Relaxed structures from a DFT study of P on N's site next to a vacancy of N in GaN (P63mc)

They can include metastable forms, forms that only their symmetry keeps from distorting, and reference structures, such as a clean host or a free molecule. Many lattices were held, and may come from another functional. Learned potentials proposed many of the starting structures, and made any amorphous part.

A supercell with the defect (78 Ga, 76 N and 1 P atoms, charge +3), relaxed in r2SCAN:
155
Lattice="11.1438 -2.7574 5.1846 -1.592 -8.2721 10.3692 6.3679 -5.5148 -10.3692" pbc="T T T"
N 7.959 -6.447 -8.414
Ga 6.351 -7.358 -7.807
N 6.346 -7.36 -5.862
N 4.742 -4.611 -5.861
N 9.573 -7.365 -5.846
N 12.732 -7.349 -5.808
Ga 7.955 -6.507 -5.283
Ga 6.384 -9.182 -5.189
Ga 4.769 -6.439 -5.198
Ga 11.14 -6.449 -5.194
N 15.907 -9.2 -3.252
N 7.94 -6.547 -3.346
N 6.255 -3.634 -3.347
N 6.366 -9.221 -3.239
N 9.554 -9.196 -3.234
N 12.735 -9.209 -3.247
N 4.776 -6.431 -3.24
N 11.122 -6.434 -3.231
N 3.148 -3.665 -3.246
Ga 7.627 -4.784 -2.867
Ga 4.769 -10.111 -2.582
Ga 7.965 -10.116 -2.583
Ga 11.141 -10.113 -2.595
Ga 14.329 -10.117 -2.594
Ga 6.32 -7.415 -2.597
Ga 9.539 -7.379 -2.582
Ga 12.76 -7.406 -2.589
Ga 15.895 -7.369 -2.621
Ga 4.693 -4.601 -2.597
N 6.343 -7.4 -0.651
N 4.717 -4.588 -0.651
P 8.058 -4.538 -0.75
N 6.366 -12.864 -0.607
N 4.76 -10.124 -0.636
N 7.96 -10.113 -0.624
N 11.169 -10.132 -0.647
N 14.327 -10.114 -0.645
N 9.59 -7.418 -0.642
N 12.729 -7.357 -0.645
N 3.184 -7.347 -0.645
N 11.277 -4.597 -0.589
N 3.178 -1.839 -0.632
Ga 4.76 -11.952 0.001
Ga 11.159 -11.955 -0.004
Ga 7.953 -11.941 0.016
Ga 14.333 -11.943 0.003
Ga 3.184 -9.181 -0.01
Ga 6.346 -9.225 -0.006
Ga 9.585 -9.243 -0.002
Ga 12.744 -9.2 0.001
Ga 11.144 -6.471 0.042
Ga 4.774 -6.43 -0.001
Ga 14.316 -6.435 -0.01
Ga 3.135 -3.678 0.004
Ga 1.588 -0.923 -0.001
Ga 7.971 -6.64 0.054
Ga 6.192 -3.565 0.056
N 9.556 -14.713 1.948
N 11.161 -11.947 1.95
N 3.196 -9.174 1.939
N 6.365 -9.179 1.945
N 12.736 -9.191 1.95
N 4.778 -6.427 1.948
N 3.18 -3.682 1.949
N 4.754 -11.942 1.958
N 7.958 -11.945 2.013
N 14.332 -11.948 1.952
N 9.572 -9.188 1.951
N 7.96 -6.46 1.978
N 1.592 -6.433 1.953
N 11.135 -6.429 1.97
N 6.349 -3.664 1.979
N 9.6 -3.651 1.996
Ga 6.324 -12.889 2.527
Ga 9.595 -12.887 2.536
Ga 7.965 -10.056 2.535
Ga 12.749 -12.862 2.6
Ga 4.78 -10.095 2.573
Ga 11.156 -10.112 2.593
Ga 14.322 -10.111 2.59
Ga 9.56 -7.356 2.617
Ga 12.721 -7.36 2.596
Ga 3.189 -7.34 2.592
Ga 6.351 -7.346 2.607
Ga 1.597 -4.596 2.597
Ga 4.763 -4.6 2.606
Ga 7.968 -4.593 2.558
Ga 11.175 -4.599 2.626
Ga 3.193 -1.851 2.574
Ga 6.369 -1.832 2.617
N 9.572 -12.879 4.545
N 1.64 -10.109 4.54
N 4.789 -10.086 4.521
N 7.965 -10.087 4.542
N 11.144 -10.114 4.549
N 12.713 -7.361 4.54
N 3.192 -7.346 4.543
N 1.599 -4.588 4.546
N 7.96 -4.6 4.516
N 14.317 -15.624 4.566
N 6.332 -12.884 4.558
N 12.733 -12.864 4.551
N 6.368 -7.356 4.556
N 9.546 -7.36 4.559
N 4.778 -4.601 4.55
N 11.145 -4.601 4.562
Ga 7.955 -11.951 4.705
Ga 4.699 -11.916 5.085
Ga 12.729 -14.701 5.186
Ga 11.161 -11.939 5.174
Ga 3.209 -9.172 5.191
Ga 6.364 -9.183 5.173
Ga 9.573 -9.187 5.177
Ga 12.741 -9.191 5.186
Ga 1.623 -6.415 5.199
Ga 4.777 -6.433 5.186
Ga 7.957 -6.428 5.174
Ga 11.14 -6.439 5.181
Ga 3.193 -3.687 5.183
Ga 6.373 -3.687 5.167
Ga 9.542 -3.685 5.169
N 12.715 -14.696 7.137
N 11.157 -11.93 7.134
N 3.19 -9.182 7.141
N 6.364 -9.211 7.136
N 9.574 -9.197 7.136
N 1.597 -6.432 7.148
N 4.766 -6.437 7.137
N 7.96 -6.445 7.132
N 11.157 -6.438 7.126
Ga 12.804 -12.868 7.779
Ga 1.604 -10.11 7.79
Ga 4.755 -10.107 7.79
Ga 11.172 -10.095 7.812
Ga 0.015 -7.341 7.81
Ga 3.178 -7.347 7.791
Ga 6.347 -7.306 7.784
Ga 9.578 -7.298 7.779
Ga 9.889 -13.05 7.927
Ga 7.972 -9.741 7.928
N 4.745 -10.044 9.729
N 6.38 -7.362 9.728
N 3.174 -7.326 9.747
N 9.569 -7.323 9.723
N 11.17 -10.097 9.751
N 8.027 -10.007 9.78
Ga 11.261 -11.916 10.426
Ga 3.15 -9.155 10.365
Ga 6.345 -9.177 10.417
Ga 9.637 -9.115 10.424
Ga 8.23 -11.8 10.466
N 6.371 -9.192 12.348
N 11.165 -11.935 12.354
N 9.566 -9.188 12.351
Ga 7.97 -10.089 12.999
